Relaxed crystal structures

Cs4TiO4 (P42/nmc), relaxed in r2SCAN:
{"group": "P4_2/nmc", "origin": 2, "cell": {"a": 8.252, "c": 6.398}, "sites": [["Cs", "8g", 0.25, 0.0341, 0.625], ["Ti", "2a", 0.75, 0.25, 0.75], ["O", "8g", 0.25, 0.5688, 0.0827]]}

Au4Ti3O8 (R-3m), relaxed in r2SCAN:
{"group": "R-3m", "cell": {"a": 6.051, "c": 18.37}, "sites": [["Au", "3a", 0, 0, 0], ["Au", "9e", 0.5, 0, 0], ["Ti", "9d", 0.5, 0, 0.5], ["O", "6c", 0, 0, 0.1112], ["O", "18h", 0.5159, 0.4841, 0.1117]]}

Tl2TiO3 (Cmcm), relaxed in r2SCANh:
{"group": "Cmcm", "cell": {"a": 10.268, "b": 7.198, "c": 5.5}, "sites": [["Tl", "8g", 0.3358, 0.1396, 0.25], ["Ti", "4c", 0, 0.0801, 0.25], ["O", "8e", 0.1226, 0, 0], ["O", "4c", 0, 0.3227, 0.25]]}

Ba3TiO5 (I4/mcm), relaxed in r2SCAN:
{"group": "I4/mcm", "cell": {"a": 7.31, "c": 11.89}, "sites": [["Ba", "4a", 0, 0, 0.25], ["Ba", "8h", 0.6799, 0.1799, 0], ["Ti", "4b", 0, 0.5, 0.25], ["O", "4c", 0, 0, 0], ["O", "16l", 0.139, 0.639, 0.1573]]}

Tl2TiO3 (P21/m), relaxed in r2SCAN:
{"group": "P2_1/m", "cell": {"a": 8.075, "b": 3.829, "c": 8.033, "beta": 104.55}, "sites": [["Tl", "2e", 0.444, 0.75, 0.1819], ["Tl", "2e", 0.8232, 0.75, 0.5637], ["Ti", "2e", 0.0998, 0.25, 0.9041], ["O", "2e", 0.9374, 0.25, 0.0577], ["O", "2e", 0.3292, 0.25, 0.9789], ["O", "2e", 0.0285, 0.25, 0.6735]]}
